Relaxed crystal structures

CoNi4 (I4/mmm), relaxed in r2SCAN:
{"group": "I4/mmm", "cell": {"a": 2.447, "c": 17.59}, "sites": [["Co", "2a", 0, 0, 0], ["Ni", "4e", 0, 0, 0.2007], ["Ni", "4e", 0, 0, 0.3998]]}

Ni4Ir (I4/mmm), relaxed in r2SCAN:
{"group": "I4/mmm", "cell": {"a": 2.57, "c": 17.372}, "sites": [["Ir", "2a", 0, 0, 0], ["Ni", "4e", 0, 0, 0.203], ["Ni", "4e", 0, 0, 0.3938]]}

Ni4Rh (I4/mmm), relaxed in r2SCAN:
{"group": "I4/mmm", "cell": {"a": 2.545, "c": 17.491}, "sites": [["Rh", "2a", 0, 0, 0], ["Ni", "4e", 0, 0, 0.2025], ["Ni", "4e", 0, 0, 0.394]]}

Ni4Pd (I4/mmm), relaxed in r2SCAN:
{"group": "I4/mmm", "cell": {"a": 2.567, "c": 17.451}, "sites": [["Pd", "2a", 0, 0, 0], ["Ni", "4e", 0, 0, 0.2025], ["Ni", "4e", 0, 0, 0.3912]]}

Ni2Rh (I4/mmm), relaxed in r2SCAN:
{"group": "I4/mmm", "cell": {"a": 2.587, "c": 10.608}, "sites": [["Rh", "2a", 0, 0, 0], ["Ni", "4e", 0, 0, 0.3289]]}
